Relaxed structures from a DFT study of interstitial C at the metastable form of the coincidence interface of Si-terminated NiSi2(111) with N-terminated TiN(111)

They can include metastable forms and reference structures, such as a clean host or a free molecule. Learned potentials proposed many of the starting structures, and made any amorphous part.

A periodic cell (CN48Ni36Si72Ti36), relaxed in r2SCAN with the first 45 atoms held:
193
Lattice="9.52 3.2978 0 -7.616 6.5957 0 -0.0978 -0.2688 24.8727" pbc="T T T"
Ti 0.23 1.734 19.207
Ti 2.212 3.739 19.192
Ti -0.53 4.455 19.18
Ti 3.134 1.023 19.334
Ti -2.58 2.3 19.33
Ti -3.425 4.989 19.309
Ti -6.394 5.539 19.324
Ti 4.136 5.991 19.331
Ti 1.374 6.605 19.339
Ti 7.956 2.834 19.395
Ti 5.018 3.283 19.395
Ti -1.523 7.114 19.366
N 4.733 1.567 20.428
N 1.815 2.122 20.371
N -0.968 2.896 20.363
N 6.617 3.94 20.432
N 1.079 4.915 20.362
N 0.097 7.712 20.428
N 0.018 0.171 20.532
N 3.673 4.339 20.528
N -1.768 5.422 20.497
N -3.869 3.402 20.581
N -4.79 5.954 20.581
N 2.978 7.175 20.591
Si -5.063 4.414 21.464
Si 0.92 1.249 21.676
Si -1.271 4.122 21.666
Si 2.285 4.577 21.665
Si 6.45 4.294 22.107
Si 0.495 7.688 22.103
Si -3.096 7.839 22.106
Ni -3.22 3.271 22.644
Ni -4.995 6.576 22.648
Ni 2.54 6.683 22.647
Ni 0.652 3.313 22.863
Ni 8.339 3.252 22.881
Ni 4.474 3.402 22.885
Ni -1.339 6.583 22.905
Si -1.232 2.18 23.397
Si 2.574 2.246 23.407
Si 0.606 5.511 23.41
Si 6.363 2.216 23.459
Si -3.17 5.428 23.485
Si 4.391 5.565 23.486
Si 2.633 8.836 23.491
Si -3.133 3.572 0.073
Si -4.973 6.861 0.071
Si 2.625 6.919 0.074
Si 0.708 3.587 0.199
Si 4.488 3.636 0.215
Si 8.382 3.583 0.211
Si -1.224 6.837 0.228
Ni 2.621 2.443 0.92
Ni -1.241 2.49 0.919
Ni 6.42 2.489 0.92
Ni 0.74 5.817 0.929
Ni -3.14 5.743 0.966
Ni 4.491 5.829 0.987
Ni 2.66 9.078 0.979
Si 0.693 1.394 1.674
Si -1.198 4.688 1.653
Si 2.603 4.668 1.678
Si 6.391 4.693 1.699
Si -3.104 7.96 1.69
Si 0.722 7.999 1.7
Si -5.015 4.687 1.778
Si -1.258 2.488 3.241
Si 2.581 2.469 3.242
Si 0.676 5.802 3.246
Si 6.386 2.491 3.255
Si -3.17 5.779 3.265
Si 4.471 5.811 3.289
Si 2.595 9.078 3.281
Ni 0.653 1.395 3.99
Ni -1.251 4.705 3.95
Ni 2.567 4.662 3.997
Ni 6.364 4.681 4.035
Ni -3.133 7.974 4.016
Ni 0.675 7.998 4.036
Ni -5.048 4.698 4.135
Si 0.631 3.595 4.748
Si -3.13 3.584 4.812
Si 4.464 3.57 4.809
Si 8.277 3.6 4.813
Si -5.058 6.915 4.832
Si -1.234 6.885 4.785
Si 2.56 6.856 4.817
Si 0.617 1.41 6.34
Si -1.301 4.713 6.288
Si 2.522 4.654 6.335
Si -5.073 4.7 6.447
Si 6.337 4.67 6.376
Si -3.147 7.979 6.36
Si 0.661 7.983 6.375
Ni 0.53 3.621 7.007
Ni 4.426 3.545 7.12
Ni -3.147 3.584 7.12
Ni 8.25 3.599 7.121
Ni 2.538 6.827 7.112
Ni -1.245 6.886 7.086
Ni -5.085 6.967 7.144
Si 6.381 2.46 7.926
Si 2.413 2.616 7.947
Si 4.476 5.745 7.897
Si -3.137 5.794 7.867
Si 0.621 5.769 7.933
Si 2.537 9.045 7.886
Si -1.274 2.444 7.983
Si 0.403 3.632 9.401
Si 4.607 3.365 9.519
Si -2.989 3.467 9.549
Si 2.581 6.655 9.496
Si -1.167 6.782 9.518
Si -4.808 6.96 9.465
Si 8.388 3.495 9.589
Ni 2.501 3.826 10.13
Ni -3.068 5.718 10.111
Ni 2.652 8.925 10.128
Ni 1.179 1.65 10.238
Ni 6.489 2.329 10.164
Ni 4.603 5.599 10.163
Ni 0.665 5.69 10.241
C 3.285 2.026 10.336
Ni -1.219 2.348 10.343
Si -4.929 4.58 10.515
Si 6.533 4.321 11.307
Si -1.356 4.873 11.33
Si 0.532 7.781 11.271
Si -2.909 7.901 11.307
Si 0.27 1.713 12.238
Si 2.175 3.977 12.264
Si -6.27 5.552 12.295
Si 4.24 6.095 12.295
N 4.765 1.598 13.039
N -1.786 5.361 13.009
N 0.16 7.725 13.025
N 0.172 0.1 13.083
N 1.82 2.363 13.071
N 6.648 3.924 13.062
N 3.697 4.537 13.09
N 3.013 7.219 13.091
N -0.842 2.655 13.229
N 1.064 4.915 13.237
N -4.858 6.041 13.224
N -3.903 3.247 13.254
Ti -3.162 6.543 14.142
Ti 6.371 2.168 14.164
Ti -2.228 3.787 14.188
Ti -0.269 6.051 14.155
Ti -1.335 1.069 14.337
Ti 3.56 2.708 14.302
Ti 0.61 3.345 14.448
Ti 5.426 4.871 14.374
Ti 1.561 8.271 14.366
Ti 1.657 0.619 14.47
Ti -5.015 4.425 14.492
Ti 2.528 5.572 14.479
N 5.095 3.255 15.548
N -0.641 4.434 15.535
N -3.423 4.952 15.543
N -1.554 7.142 15.457
N 3.257 1.095 15.55
N 0.317 1.656 15.603
N -2.542 2.187 15.561
N 7.924 2.748 15.554
N 2.267 3.854 15.59
N -6.338 5.533 15.623
N 4.139 6.047 15.644
N 1.263 6.648 15.577
Ti -1.893 5.506 16.74
Ti 0.018 0.011 16.832
Ti 4.782 1.638 16.786
Ti 1.944 2.209 16.814
Ti -0.954 2.739 16.791
Ti -3.805 3.292 16.826
Ti 6.654 3.831 16.827
Ti 3.834 4.413 16.836
Ti 0.97 4.995 16.8
Ti -4.704 6.056 16.819
Ti 0.041 7.718 16.811
Ti 2.877 7.201 16.868
N 1.589 0.55 18.037
N 0.641 3.313 17.965
N -2.211 3.888 18.016
N 2.574 5.508 18.039
N -0.28 6.104 18.037
N -1.322 1.116 18.054
N 6.357 2.201 18.113
N 3.538 2.702 18.05
N -5.053 4.416 18.082
N 5.4 4.931 18.087
N -3.125 6.602 18.066
N 1.581 8.279 18.091

A periodic cell (CN48Ni36Si72Ti36), relaxed in r2SCAN with the first 45 atoms held:
193
Lattice="9.52 3.2978 0 -7.616 6.5957 0 -0.0978 -0.2688 24.8727" pbc="T T T"
Ti 0.23 1.734 19.207
Ti 2.212 3.739 19.192
Ti -0.53 4.455 19.18
Ti 3.134 1.023 19.334
Ti -2.58 2.3 19.33
Ti -3.425 4.989 19.309
Ti -6.394 5.539 19.324
Ti 4.136 5.991 19.331
Ti 1.374 6.605 19.339
Ti 7.956 2.834 19.395
Ti 5.018 3.283 19.395
Ti -1.523 7.114 19.366
N 4.733 1.567 20.428
N 1.815 2.122 20.371
N -0.968 2.896 20.363
N 6.617 3.94 20.432
N 1.079 4.915 20.362
N 0.097 7.712 20.428
N 0.018 0.171 20.532
N 3.673 4.339 20.528
N -1.768 5.422 20.497
N -3.869 3.402 20.581
N -4.79 5.954 20.581
N 2.978 7.175 20.591
Si -5.063 4.414 21.464
Si 0.92 1.249 21.676
Si -1.271 4.122 21.666
Si 2.285 4.577 21.665
Si 6.45 4.294 22.107
Si 0.495 7.688 22.103
Si -3.096 7.839 22.106
Ni -3.22 3.271 22.644
Ni -4.995 6.576 22.648
Ni 2.54 6.683 22.647
Ni 0.652 3.313 22.863
Ni 8.339 3.252 22.881
Ni 4.474 3.402 22.885
Ni -1.339 6.583 22.905
Si -1.232 2.18 23.397
Si 2.574 2.246 23.407
Si 0.606 5.511 23.41
Si 6.363 2.216 23.459
Si -3.17 5.428 23.485
Si 4.391 5.565 23.486
Si 2.633 8.836 23.491
Si -3.087 3.567 0.074
Si -4.923 6.851 0.076
Si 2.669 6.92 0.078
Si 0.766 3.583 0.196
Si 4.539 3.627 0.215
Si 8.433 3.583 0.212
Si -1.167 6.831 0.227
Ni 2.678 2.434 0.924
Ni -1.178 2.494 0.913
Ni 6.475 2.482 0.921
Ni 0.798 5.811 0.929
Ni -3.069 5.735 0.978
Ni 4.543 5.819 0.98
Ni 2.715 9.081 0.984
Si 0.754 1.394 1.684
Si -1.124 4.68 1.674
Si 2.661 4.659 1.682
Si 6.46 4.692 1.683
Si -3.043 7.953 1.692
Si 0.785 7.993 1.697
Si -4.948 4.679 1.76
Si -1.143 2.482 3.237
Si 2.681 2.456 3.245
Si 0.784 5.791 3.248
Si 6.487 2.479 3.255
Si -3.053 5.761 3.277
Si 4.57 5.789 3.279
Si 2.699 9.072 3.284
Ni 0.76 1.391 4.014
Ni 2.665 4.647 4.005
Ni -1.118 4.683 3.991
Ni 6.485 4.679 4.005
Ni -3.033 7.963 4.025
Ni 0.784 7.988 4.031
Ni -4.938 4.672 4.095
Si -3.018 3.574 4.801
Si 0.762 3.572 4.806
Si 4.59 3.574 4.778
Si 8.387 3.586 4.812
Si 2.675 6.85 4.804
Si -4.952 6.881 4.814
Si -1.119 6.876 4.782
Si -1.118 4.678 6.333
Si 6.508 4.668 6.347
Si 0.771 1.371 6.376
Si 2.679 4.638 6.351
Si -4.931 4.663 6.406
Si -3.015 7.973 6.359
Si 0.8 7.968 6.373
Ni -2.997 3.565 7.092
Ni 0.747 3.568 7.12
Ni 4.619 3.576 7.063
Ni 8.396 3.573 7.119
Ni 2.696 6.812 7.089
Ni -4.937 6.882 7.114
Ni -1.102 6.872 7.072
Si -3.011 5.787 7.847
Si 2.745 2.508 7.913
Si 6.497 2.472 7.92
Si 4.619 5.741 7.921
Si 0.775 5.764 7.931
Si 2.68 9.02 7.921
Si -1.125 2.428 8.007
Si 0.79 3.469 9.438
Si -2.955 3.593 9.446
Si 4.67 3.59 9.543
Si 2.651 6.636 9.488
Si -1.147 6.898 9.474
Si -4.902 7.02 9.521
Si 8.383 3.518 9.575
Ni 6.512 2.423 10.149
Ni -3.062 5.86 10.081
Ni 0.787 1.251 10.237
Ni 2.775 2.654 10.166
Ni 0.666 5.749 10.18
Ni 4.726 5.747 10.195
Ni 2.578 8.773 10.163
Ni -1.263 2.427 10.356
Si -4.88 4.664 10.549
C -0.078 4.019 11.022
Si 4.601 1.535 11.183
Si 6.538 4.366 11.333
Si 0.518 7.816 11.264
Si -1.528 5.045 11.428
Si 1.603 3.828 11.918
Si 0.128 1.663 12.27
Si -6.319 5.543 12.302
Si 4.224 6.049 12.319
N 4.694 1.626 12.961
N 1.674 2.315 13.04
N 0.126 7.711 13.016
N 0.104 0.058 13.121
N 6.646 3.932 13.079
N -1.839 5.412 13.083
N 3.005 7.212 13.095
N 3.788 4.564 13.179
N 1.074 4.912 13.242
N -4.897 6.049 13.216
N -0.919 2.634 13.292
N -3.903 3.279 13.264
Ti 6.33 2.172 14.136
Ti -3.202 6.601 14.136
Ti 3.512 2.791 14.193
Ti -2.25 3.778 14.218
Ti -0.273 6.066 14.169
Ti -1.362 1.049 14.393
Ti 5.413 4.885 14.384
Ti 2.534 5.539 14.428
Ti 1.539 8.256 14.374
Ti 1.621 0.629 14.452
Ti 0.601 3.348 14.457
Ti -5.026 4.441 14.49
N -1.576 7.151 15.448
N 3.226 1.119 15.517
N 5.069 3.259 15.522
N -0.655 4.435 15.546
N 0.297 1.654 15.619
N -2.554 2.197 15.59
N 7.898 2.73 15.569
N 2.252 3.853 15.573
N -3.445 4.97 15.551
N -6.358 5.536 15.624
N 4.129 6.06 15.649
N 1.258 6.635 15.568
Ti -1.911 5.517 16.736
Ti 0.008 0.007 16.842
Ti 4.761 1.638 16.766
Ti 1.938 2.205 16.805
Ti -0.963 2.748 16.809
Ti -3.817 3.297 16.846
Ti 6.641 3.833 16.843
Ti 3.817 4.409 16.823
Ti 0.963 4.997 16.794
Ti -4.727 6.057 16.822
Ti 0.019 7.721 16.814
Ti 2.86 7.199 16.866
N 1.581 0.554 18.037
N 3.529 2.703 18.045
N 0.643 3.316 17.967
N -2.218 3.894 18.02
N 2.569 5.507 18.038
N -0.286 6.102 18.036
N -1.329 1.116 18.059
N 6.343 2.199 18.111
N -5.065 4.419 18.082
N 5.389 4.931 18.087
N -3.137 6.606 18.06
N 1.572 8.277 18.091

A periodic cell (N48Ni36Si72Ti36), relaxed in r2SCAN with the first 45 atoms held:
192
Lattice="9.52 3.2978 0 -7.616 6.5957 0 -0.0978 -0.2688 24.8727" pbc="T T T"
Ti 0.23 1.734 19.207
Ti 2.212 3.739 19.192
Ti -0.53 4.455 19.18
Ti 3.134 1.023 19.334
Ti -2.58 2.3 19.33
Ti -3.425 4.989 19.309
Ti -6.394 5.539 19.324
Ti 4.136 5.991 19.331
Ti 1.374 6.605 19.339
Ti 7.956 2.834 19.395
Ti 5.018 3.283 19.395
Ti -1.523 7.114 19.366
N 4.733 1.567 20.428
N 1.815 2.122 20.371
N -0.968 2.896 20.363
N 6.617 3.94 20.432
N 1.079 4.915 20.362
N 0.097 7.712 20.428
N 0.018 0.171 20.532
N 3.673 4.339 20.528
N -1.768 5.422 20.497
N -3.869 3.402 20.581
N -4.79 5.954 20.581
N 2.978 7.175 20.591
Si -5.063 4.414 21.464
Si 0.92 1.249 21.676
Si -1.271 4.122 21.666
Si 2.285 4.577 21.665
Si 6.45 4.294 22.107
Si 0.495 7.688 22.103
Si -3.096 7.839 22.106
Ni -3.22 3.271 22.644
Ni -4.995 6.576 22.648
Ni 2.54 6.683 22.647
Ni 0.652 3.313 22.863
Ni 8.339 3.252 22.881
Ni 4.474 3.402 22.885
Ni -1.339 6.583 22.905
Si -1.232 2.18 23.397
Si 2.574 2.246 23.407
Si 0.606 5.511 23.41
Si 6.363 2.216 23.459
Si -3.17 5.428 23.485
Si 4.391 5.565 23.486
Si 2.633 8.836 23.491
Si -3.098 3.572 0.078
Si -4.934 6.855 0.081
Si 2.657 6.923 0.081
Si 0.753 3.589 0.202
Si 4.526 3.635 0.219
Si 8.421 3.588 0.216
Si -1.183 6.837 0.232
Ni 2.667 2.438 0.933
Ni -1.194 2.501 0.923
Ni 6.461 2.492 0.928
Ni 0.781 5.82 0.939
Ni -3.086 5.739 0.988
Ni 4.529 5.828 0.987
Ni 2.701 9.083 0.992
Si 0.737 1.399 1.69
Si -1.14 4.689 1.689
Si 2.646 4.666 1.686
Si 6.443 4.7 1.697
Si -3.054 7.958 1.708
Si 0.766 8.002 1.712
Si -4.965 4.685 1.783
Si -1.169 2.495 3.252
Si 2.659 2.465 3.259
Si 6.462 2.494 3.268
Si -3.078 5.769 3.294
Si 0.757 5.806 3.264
Si 4.546 5.805 3.293
Si 2.673 9.08 3.298
Ni 0.731 1.4 4.014
Ni -1.142 4.698 4.012
Ni 2.642 4.658 4.006
Ni 6.457 4.695 4.027
Ni -3.049 7.969 4.045
Ni -4.965 4.685 4.133
Ni 0.752 8.005 4.053
Si -3.038 3.589 4.836
Si 0.739 3.582 4.823
Si 4.56 3.585 4.796
Si 8.359 3.607 4.836
Si -4.982 6.904 4.835
Si -1.141 6.886 4.828
Si 2.639 6.857 4.828
Si 0.728 1.397 6.385
Si -4.973 4.684 6.449
Si -1.144 4.697 6.367
Si 2.639 4.654 6.361
Si 6.465 4.697 6.378
Si -3.049 7.987 6.389
Si 0.755 7.994 6.405
Ni -3.021 3.594 7.139
Ni 0.723 3.583 7.122
Ni 4.569 3.589 7.079
Ni 8.351 3.614 7.147
Ni 2.636 6.818 7.116
Ni -4.985 6.919 7.134
Ni -1.128 6.881 7.138
Si 6.456 2.5 7.939
Si -3.06 5.822 7.879
Si 4.573 5.764 7.915
Si 2.631 9.037 7.922
Si 2.663 2.556 7.966
Si 0.73 5.745 8.014
Si -1.133 2.474 8.077
Si 4.619 3.626 9.549
Si -2.99 3.702 9.509
Si 2.575 6.692 9.527
Si -5.02 7.092 9.546
Si 0.669 3.585 9.554
Si 8.312 3.588 9.625
Si -1.196 6.902 9.564
Ni -3.165 5.969 10.105
Ni 0.683 1.376 10.216
Ni 6.458 2.454 10.169
Ni 2.706 2.748 10.23
Ni 4.673 5.797 10.171
Ni 2.521 8.859 10.165
Ni 0.587 5.728 10.284
Ni -1.331 2.589 10.416
Si -4.946 4.716 10.524
Si 4.554 1.566 11.212
Si 6.497 4.431 11.329
Si -1.455 4.959 11.295
Si 0.495 7.843 11.267
Si 2.242 3.85 12.187
Si 0.256 1.701 12.274
Si -6.309 5.555 12.307
Si 4.218 6.104 12.287
N 4.704 1.637 12.987
N -1.827 5.379 12.992
N 0.134 7.737 13.016
N 0.143 0.089 13.12
N 1.797 2.305 13.109
N 6.631 3.946 13.062
N 3.694 4.53 13.056
N 1.087 4.87 13.13
N 2.997 7.22 13.09
N -0.865 2.652 13.229
N -4.884 6.044 13.226
N -3.924 3.257 13.255
Ti 6.344 2.171 14.141
Ti -0.271 6.046 14.109
Ti -3.17 6.569 14.108
Ti -2.242 3.792 14.18
Ti -1.358 1.066 14.344
Ti 3.542 2.712 14.323
Ti 0.602 3.36 14.42
Ti 5.403 4.881 14.37
Ti 2.507 5.558 14.435
Ti 1.544 8.27 14.371
Ti 1.645 0.622 14.479
Ti -5.028 4.436 14.491
N -1.564 7.14 15.428
N 5.087 3.259 15.545
N -0.651 4.436 15.512
N -3.436 4.957 15.534
N 3.248 1.092 15.553
N 0.303 1.66 15.605
N -2.557 2.192 15.559
N 7.907 2.746 15.553
N 2.252 3.857 15.576
N -6.354 5.529 15.627
N 4.12 6.046 15.63
N 1.249 6.638 15.555
Ti -1.903 5.509 16.72
Ti 0.009 0.007 16.838
Ti 4.773 1.637 16.782
Ti 1.933 2.212 16.812
Ti -0.962 2.746 16.79
Ti -3.816 3.288 16.826
Ti 6.644 3.833 16.828
Ti 3.823 4.415 16.83
Ti 0.959 4.994 16.783
Ti -4.716 6.057 16.82
Ti 0.026 7.715 16.794
Ti 2.865 7.19 16.857
N 1.583 0.552 18.036
N 3.534 2.701 18.048
N 0.635 3.317 17.963
N -2.218 3.89 18.011
N 2.565 5.505 18.035
N -0.285 6.101 18.03
N -1.326 1.118 18.052
N 6.353 2.199 18.11
N -5.063 4.415 18.078
N 5.392 4.932 18.085
N -3.129 6.602 18.061
N 1.574 8.276 18.087

A slab (CN48Ni36Si72Ti36), relaxed in r2SCAN with the first 45 atoms held:
193
Lattice="9.52 3.2978 0 -7.616 6.5957 0 0 0 37.06" pbc="T T F"
Ti 0.23 1.734 12.432
Ti 2.212 3.739 12.417
Ti -0.53 4.455 12.404
Ti -3.425 4.989 12.533
Ti -6.394 5.539 12.548
Ti -2.58 2.3 12.554
Ti 7.956 2.834 12.62
Ti 5.018 3.283 12.619
Ti 4.136 5.991 12.556
Ti 1.374 6.605 12.563
Ti -1.523 7.114 12.591
Ti -4.482 7.619 12.559
N 1.815 2.122 13.595
N -0.968 2.896 13.588
N 1.079 4.915 13.586
N 6.617 3.94 13.657
N -1.768 5.422 13.721
N 0.097 7.712 13.653
N -2.883 8.163 13.653
N 0.018 0.171 13.757
N -3.869 3.402 13.806
N 3.673 4.339 13.753
N -4.79 5.954 13.805
N 2.978 7.175 13.816
Si -5.063 4.414 14.689
Si 0.92 1.249 14.901
Si -1.271 4.122 14.89
Si 2.285 4.577 14.89
Si 6.45 4.294 15.331
Si 0.495 7.688 15.328
Si -3.096 7.839 15.33
Ni -3.22 3.271 15.869
Ni -4.995 6.576 15.873
Ni 2.54 6.683 15.871
Ni 0.652 3.313 16.087
Ni 8.339 3.252 16.106
Ni 4.474 3.402 16.109
Ni -1.339 6.583 16.13
Si -1.232 2.18 16.622
Si 2.574 2.246 16.631
Si 0.606 5.511 16.635
Si 6.363 2.216 16.683
Si -3.17 5.428 16.709
Si 4.391 5.565 16.71
Si 2.633 8.836 16.715
C 7.934 2.753 6.205
N 9.226 3.204 6.403
N 6.898 3.648 6.408
N 0.063 8.007 6.417
N 1.879 2.174 6.48
N 3.861 4.385 6.492
N 0.957 5.009 6.481
N -1.878 5.552 6.49
N -4.802 6.048 6.494
N 5.736 6.564 6.491
N 4.793 1.662 6.582
N -0.957 2.737 6.559
N 2.851 7.172 6.576
Ti 1.531 0.541 7.262
Ti 3.459 2.738 7.348
Ti 0.644 3.353 7.319
Ti -2.2 3.904 7.339
Ti 5.457 4.913 7.261
Ti 2.585 5.476 7.344
Ti -0.302 6.111 7.272
Ti -5.039 4.372 7.354
Ti -3.218 6.598 7.35
Ti -1.242 1.252 7.625
Ti 1.704 8.156 7.63
Ti 6.216 2.159 7.653
N 0.325 1.643 8.801
N 5.085 3.305 8.844
N 2.235 3.849 8.789
N -0.62 4.45 8.776
N -3.483 4.956 8.821
N -6.344 5.515 8.844
N 6.96 5.499 8.822
N 4.151 6.032 8.825
N 1.274 6.617 8.827
N -1.559 7.154 8.843
N -4.456 7.678 8.807
N 7.929 2.768 8.948
Ti 1.887 2.187 9.978
Ti -0.95 2.8 10.015
Ti -3.797 3.294 10.025
Ti 3.829 4.397 10.015
Ti 0.974 4.987 9.981
Ti -1.9 5.531 10.004
Ti -4.769 6.033 10.031
Ti -0.007 0.007 10.097
Ti 6.651 3.859 10.138
Ti 2.895 7.146 10.076
Ti 0.028 7.734 10.139
Ti -2.883 8.219 10.092
N 0.652 3.314 11.182
N -2.223 3.888 11.24
N 1.588 0.55 11.255
N -1.312 1.143 11.285
N 3.501 2.709 11.269
N -5.059 4.403 11.299
N 5.377 4.952 11.305
N 2.566 5.489 11.25
N -0.272 6.086 11.265
N -3.157 6.589 11.294
N 1.601 8.266 11.319
N 6.339 2.21 11.359
Si -3.193 3.297 18.176
Si -5.031 6.575 18.179
Si 2.564 6.647 18.178
Si 0.656 3.309 18.301
Si 8.322 3.317 18.313
Si 4.427 3.357 18.316
Si -1.276 6.562 18.33
Ni -1.291 2.227 19.031
Ni 2.567 2.156 19.028
Ni 6.362 2.219 19.013
Ni 0.686 5.541 19.029
Ni -3.179 5.465 19.079
Ni 4.435 5.551 19.082
Ni 2.595 8.807 19.087
Si 0.64 1.119 19.796
Si -1.238 4.416 19.79
Si 2.551 4.388 19.776
Si 6.344 4.421 19.799
Si -3.148 7.682 19.802
Si 0.66 7.724 19.804
Si -5.064 4.414 19.863
Si -1.265 2.217 21.361
Si 2.569 2.174 21.355
Si 6.361 2.22 21.355
Si -3.169 5.492 21.383
Si 0.667 5.524 21.351
Si 4.452 5.526 21.385
Si 2.564 8.802 21.392
Ni 0.639 1.111 22.137
Ni -1.232 4.428 22.118
Ni 2.555 4.37 22.093
Ni 6.354 4.417 22.139
Ni -3.133 7.688 22.138
Ni 0.633 7.722 22.144
Ni -5.069 4.416 22.203
Si -3.14 3.325 22.91
Si 0.645 3.307 22.902
Si 4.461 3.292 22.906
Si 8.255 3.319 22.93
Si -5.056 6.627 22.936
Si 2.533 6.58 22.872
Si -1.246 6.606 22.962
Si 2.55 4.367 24.436
Si 0.647 1.105 24.493
Si -5.073 4.428 24.51
Si -1.251 4.425 24.47
Si 6.368 4.417 24.482
Si -3.13 7.7 24.493
Si 0.627 7.718 24.489
Ni 2.507 6.55 25.142
Ni -3.14 3.342 25.204
Ni 0.639 3.299 25.21
Ni 4.47 3.299 25.21
Ni 8.257 3.324 25.259
Ni -5.042 6.647 25.251
Ni -1.243 6.599 25.307
Si 4.449 5.522 25.919
Si 2.56 8.771 25.916
Si -1.286 2.211 26.053
Si 2.575 2.231 26.079
Si 6.376 2.222 26.086
Si -3.175 5.535 26.113
Si 0.64 5.485 26.093
Si 0.598 3.236 27.495
Si 2.476 6.527 27.528
Si -3.185 3.387 27.582
Si 4.5 3.36 27.594
Si -1.253 6.613 27.717
Si -5.115 6.742 27.738
Si 8.348 3.347 27.768
Ni 4.44 5.595 28.111
Ni 2.614 8.644 28.095
Ni -1.379 2.297 28.317
Ni 6.394 2.242 28.361
Ni 2.623 2.396 28.359
Ni 0.641 5.428 28.419
Ni -3.219 5.563 28.412
Ni 0.646 1.057 28.897
Si -1.355 4.447 29.134
Si -3.157 7.788 29.087
Si 6.257 4.492 29.152
Si 0.716 7.72 29.184
Si -5.068 4.394 29.324
Si 2.689 4.556 29.282
Si 0.671 3.12 29.955
Si 2.482 9.063 30.334
Si 4.503 5.548 30.541
